Relaxed structures: Pm-3m ZrRu(110) on P4/mmm MnPt(110)

5 cells of ZrRu(110) on 5 of MnPt(110), with [1-11] along [1-11]; the film is strained by +1.7% and −4.2% in the plane and +2.0% along its normal. The learned potential PET-MAD placed the film on the substrate, for up to three pairs of terminations. DFT then relaxed up to 6 Å on each side of the interface, with the rest of the substrate held and the rest of the film rigid, and the same atoms of each slab alone.

The strained slab of Pm-3m ZrRu(110) alone (25 Ru and 25 Zr atoms), relaxed in r2SCAN+rVV10:
50
Lattice="3.6488 3.9959 0 -10.9465 7.9918 0 0 0 23.04" pbc="T T F"
Zr 0.357 2.395 6.773
Zr -4.752 4.793 6.773
Zr -0.373 5.592 6.773
Zr -5.481 7.989 6.773
Zr -6.211 11.186 6.773
Ru -2.198 3.594 7.058
Ru 2.181 4.393 7.058
Ru -7.306 5.992 7.058
Ru -2.928 6.791 7.058
Ru -8.036 9.188 7.058
Ru 0.722 0.797 9.203
Zr -1.832 1.996 9.165
Zr 2.546 2.795 9.165
Ru -0.008 3.994 9.203
Zr -2.562 5.192 9.165
Ru -5.116 6.391 9.203
Ru -0.738 7.19 9.203
Zr -7.67 7.59 9.165
Zr -3.292 8.389 9.165
Ru -5.846 9.588 9.203
Zr 0.357 2.396 11.518
Ru -2.197 3.595 11.518
Ru 2.182 4.394 11.518
Zr -4.751 4.793 11.518
Zr -0.372 5.593 11.518
Ru -7.305 5.992 11.518
Ru -2.927 6.791 11.518
Zr -5.481 7.99 11.518
Ru -8.035 9.189 11.518
Zr -6.21 11.187 11.518
Ru 0.721 0.795 13.869
Zr -1.832 1.994 13.898
Zr 2.547 2.794 13.898
Ru -0.009 3.992 13.869
Zr -2.561 5.191 13.898
Ru -5.117 6.39 13.869
Ru -0.739 7.189 13.869
Zr -7.67 7.589 13.898
Zr -3.291 8.388 13.898
Ru -5.847 9.586 13.869
Ru -2.2 3.591 16.005
Ru 2.179 4.39 16.005
Ru -7.308 5.988 16.005
Ru -2.93 6.787 16.005
Ru -8.038 9.185 16.005
Zr 0.356 2.394 16.282
Zr -4.753 4.792 16.282
Zr -0.374 5.591 16.282
Zr -5.482 7.988 16.282
Zr -6.212 11.185 16.282
